Relaxed structures from a DFT study of Sc in place of Al at the 180° domain wall on (21-30) in wurtzite AlN

They can include metastable forms and reference structures, such as a clean host or a free molecule. Learned potentials proposed many of the starting structures, and made any amorphous part.

The defect with the wall at one place (Al161N162Sc), relaxed in r2SCAN+rVV10:
324
Lattice="14.9181 0 0 0 8.2116 0 -0.0002 2.931 27.5021" pbc="T T T"
N 2.644 0.241 0.375
N 7.616 0.24 0.375
N 12.588 0.241 0.375
Al 4.559 0.252 0.381
Al 9.53 0.252 0.381
Al 14.503 0.253 0.38
N 0.157 1.983 0.712
Al 2.072 1.971 0.716
N 5.13 1.984 0.714
Al 7.045 1.971 0.717
N 10.101 1.984 0.714
Al 12.016 1.971 0.716
N 2.641 5.528 1.395
Al 4.561 5.53 1.405
N 7.612 5.527 1.397
Al 9.532 5.53 1.405
N 12.584 5.527 1.395
Al 14.505 5.53 1.402
N 0.17 7.279 1.708
Al 2.057 7.273 1.701
N 5.143 7.279 1.71
Al 7.029 7.273 1.702
N 10.115 7.279 1.71
Al 12.001 7.273 1.701
N 2.654 2.59 2.386
Al 4.544 2.588 2.383
N 7.626 2.59 2.388
Al 9.516 2.588 2.383
N 12.599 2.59 2.387
Al 14.489 2.588 2.38
N 0.168 4.341 2.721
Al 2.06 4.346 2.718
N 5.141 4.341 2.727
Al 7.032 4.346 2.721
N 10.112 4.341 2.727
Al 12.004 4.346 2.719
N 2.65 7.867 3.398
Al 4.546 7.868 3.404
N 7.622 7.866 3.4
Al 9.518 7.868 3.405
N 12.594 7.866 3.398
Al 14.491 7.868 3.401
N 0.164 1.414 3.734
Al 2.061 1.412 3.739
N 5.136 1.415 3.739
Al 7.034 1.412 3.741
N 10.108 1.415 3.74
Al 12.006 1.412 3.739
N 2.651 4.931 4.413
Al 4.547 4.931 4.419
N 7.622 4.931 4.418
Al 9.518 4.931 4.42
N 12.594 4.931 4.414
Al 14.491 4.931 4.411
N 0.163 6.69 4.748
Al 2.063 6.691 4.75
N 5.136 6.691 4.753
Al 7.035 6.691 4.753
N 10.108 6.691 4.753
Al 12.007 6.691 4.751
N 2.651 1.999 5.429
Al 4.548 1.999 5.432
N 7.623 1.999 5.433
Al 9.52 1.999 5.432
N 12.595 1.999 5.43
Al 14.493 1.998 5.425
N 0.164 3.757 5.755
Al 2.062 3.759 5.764
N 5.138 3.758 5.77
Al 7.035 3.759 5.771
N 10.108 3.758 5.77
Al 12.004 3.758 5.766
N 2.65 7.278 6.444
Al 4.548 7.277 6.447
N 7.623 7.278 6.447
Al 9.52 7.278 6.447
N 12.594 7.277 6.445
Al 14.493 7.277 6.441
N 0.164 0.824 6.775
Al 2.061 0.825 6.782
N 5.136 0.825 6.785
Al 7.034 0.825 6.786
N 10.109 0.825 6.786
Al 12.007 0.825 6.784
Al 14.49 4.345 7.44
N 2.654 4.346 7.455
Al 4.549 4.345 7.461
N 7.623 4.345 7.464
Al 9.519 4.345 7.463
N 12.592 4.345 7.458
N 0.163 6.099 7.789
Al 2.062 6.102 7.796
N 5.138 6.104 7.8
Al 7.035 6.104 7.801
N 10.107 6.104 7.801
Al 12.004 6.103 7.798
N 2.65 1.413 8.476
Al 4.548 1.412 8.478
N 7.623 1.412 8.478
Al 9.519 1.412 8.478
N 12.595 1.412 8.477
Al 14.495 1.411 8.466
N 0.165 3.176 8.778
Al 2.063 3.175 8.806
N 5.139 3.171 8.815
Al 7.034 3.171 8.816
N 10.106 3.172 8.817
Al 12.003 3.172 8.812
N 2.652 6.688 9.488
Al 4.549 6.691 9.493
N 7.624 6.691 9.495
Al 9.52 6.69 9.495
N 12.592 6.687 9.493
Al 14.491 6.68 9.48
N 0.165 8.429 9.804
Al 2.063 8.445 9.825
Al 7.034 8.45 9.831
N 10.106 8.449 9.833
Al 12.003 8.448 9.828
N 5.139 8.45 9.83
N 2.666 3.768 10.495
Al 4.557 3.763 10.506
N 7.614 3.758 10.512
Al 9.511 3.759 10.509
N 12.592 3.759 10.507
Al 14.493 3.763 10.462
Al 2.066 5.52 10.848
N 5.14 5.522 10.849
Al 7.034 5.52 10.85
N 0.162 5.52 10.85
N 10.104 5.518 10.854
Al 12.004 5.518 10.851
N 2.666 9.026 11.518
Al 4.557 9.031 11.525
N 7.614 9.037 11.527
Al 9.511 9.035 11.525
N 12.592 9.037 11.521
Al 14.492 9.024 11.484
N 0.213 2.543 11.709
Al 2.086 2.574 11.824
N 5.125 2.588 11.872
Al 7.03 2.586 11.871
N 10.088 2.582 11.857
Al 11.981 2.582 11.854
N 2.662 6.114 12.537
Al 4.556 6.107 12.543
N 7.615 6.103 12.548
Al 9.512 6.107 12.548
N 12.593 6.108 12.547
Al 14.495 6.147 12.541
N 0.164 7.905 12.879
Al 2.065 7.873 12.88
N 5.141 7.865 12.885
Al 7.032 7.864 12.882
N 10.103 7.869 12.885
Al 12.002 7.87 12.881
N 2.591 3.167 13.564
Al 4.523 3.171 13.563
N 7.622 3.168 13.563
Al 9.528 3.171 13.562
N 12.491 3.166 13.563
Sc 14.563 3.164 13.564
N 5.123 4.926 13.905
Al 7.027 4.923 13.899
N 10.089 4.941 13.907
Al 11.98 4.939 13.902
Al 2.083 4.969 13.91
N 0.209 5.085 13.936
N 2.668 8.436 14.581
Al 4.554 8.442 14.584
Al 9.508 8.446 14.585
N 12.597 8.448 14.581
Al 14.494 8.415 14.614
N 7.619 8.452 14.577
N 5.129 1.997 14.915
Al 7.026 1.997 14.92
N 10.093 1.987 14.928
Al 11.979 1.986 14.937
Al 2.084 1.968 14.963
N 0.22 1.892 15.055
N 2.672 5.52 15.614
Al 4.552 5.524 15.613
N 7.622 5.514 15.596
Al 9.506 5.522 15.608
N 12.596 5.511 15.6
Al 14.485 5.539 15.637
Al 2.072 7.265 15.918
N 5.133 7.27 15.916
Al 7.048 7.266 15.906
N 10.09 7.268 15.914
Al 12.01 7.262 15.908
N 0.152 7.262 15.954
N 2.668 2.606 16.612
Al 4.574 2.613 16.601
N 7.604 2.595 16.597
Al 9.519 2.61 16.596
N 12.586 2.59 16.603
Al 14.506 2.591 16.645
N 0.159 4.333 16.942
Al 2.078 4.331 16.936
N 5.138 4.346 16.939
Al 7.047 4.332 16.933
N 10.096 4.341 16.935
Al 12.012 4.324 16.931
Al 0.261 7.884 17.714
N 2.177 7.873 17.696
Al 5.235 7.874 17.695
N 7.149 7.861 17.688
Al 10.195 7.875 17.694
N 12.109 7.859 17.689
Al 2.757 9.6 18.041
N 4.672 9.607 18.032
Al 7.711 9.594 18.032
N 9.627 9.609 18.03
Al 12.677 9.588 18.043
N 14.587 9.6 18.073
Al 0.258 4.941 18.724
N 2.177 4.942 18.713
Al 5.232 4.942 18.719
N 7.151 4.938 18.711
Al 10.199 4.94 18.717
N 12.119 4.935 18.708
Al 2.761 6.687 19.019
N 4.648 6.691 19.026
Al 7.732 6.684 19.018
N 9.618 6.69 19.026
Al 12.703 6.682 19.016
N 14.59 6.688 19.033
Al 0.272 10.212 19.72
N 2.164 10.216 19.709
Al 5.248 10.212 19.703
N 7.137 10.213 19.706
Al 10.211 10.211 19.701
N 12.1 10.213 19.711
Al 2.758 3.761 20.038
N 4.649 3.754 20.042
Al 7.729 3.759 20.037
N 9.619 3.754 20.042
Al 12.7 3.757 20.036
N 14.592 3.755 20.048
Al 0.269 7.28 20.726
N 2.166 7.28 20.717
Al 5.243 7.281 20.721
N 7.139 7.278 20.715
Al 10.215 7.28 20.72
N 12.111 7.277 20.715
Al 2.756 9.037 21.061
N 4.653 9.038 21.058
Al 7.727 9.035 21.059
N 9.623 9.037 21.058
Al 12.699 9.035 21.061
N 14.597 9.036 21.07
Al 0.269 4.343 21.739
N 2.166 4.344 21.734
Al 5.242 4.343 21.736
N 7.138 4.343 21.732
Al 10.214 4.342 21.735
N 12.11 4.343 21.733
Al 2.753 6.104 22.069
N 4.652 6.103 22.069
Al 7.726 6.103 22.068
N 9.624 6.102 22.068
Al 12.698 6.102 22.068
N 14.597 6.102 22.073
Al 0.267 9.622 22.758
N 2.166 9.624 22.753
Al 5.24 9.623 22.752
N 7.138 9.623 22.751
Al 10.211 9.622 22.752
N 12.11 9.623 22.753
Al 2.756 3.172 23.084
N 4.652 3.171 23.087
Al 7.728 3.171 23.083
N 9.624 3.171 23.086
Al 12.7 3.171 23.084
N 14.597 3.171 23.089
Al 0.268 6.689 23.764
N 2.166 6.688 23.763
Al 5.241 6.689 23.761
N 7.138 6.687 23.762
Al 10.213 6.689 23.761
N 12.111 6.687 23.762
Al 2.757 8.445 24.1
N 4.653 8.447 24.104
Al 7.729 8.444 24.098
N 9.625 8.446 24.103
Al 12.701 8.444 24.099
N 14.597 8.446 24.108
Al 0.27 3.756 24.784
N 2.161 3.761 24.777
Al 5.243 3.756 24.783
N 7.134 3.76 24.776
Al 10.215 3.755 24.782
N 12.106 3.76 24.776
Al 2.758 5.514 25.119
N 4.648 5.512 25.114
Al 7.73 5.514 25.118
N 9.62 5.512 25.114
Al 12.702 5.513 25.119
N 14.593 5.512 25.115
Al 0.273 9.041 25.803
N 2.159 9.035 25.793
Al 5.246 9.04 25.801
N 7.132 9.034 25.792
Al 10.217 9.04 25.801
N 12.103 9.034 25.793
Al 2.742 10.784 26.098
N 4.662 10.786 26.106
Al 7.714 10.784 26.098
N 9.634 10.786 26.106
Al 12.687 10.783 26.098
N 14.607 10.786 26.106
Al 0.258 6.131 26.785
N 2.173 6.118 26.788
Al 5.231 6.131 26.785
N 7.145 6.118 26.788
Al 10.202 6.131 26.785
N 12.117 6.118 26.787
Al 2.744 7.849 27.122
Al 7.716 7.849 27.122
Al 12.688 7.849 27.121
N 4.659 7.861 27.127
N 9.63 7.861 27.128
N 14.602 7.86 27.127
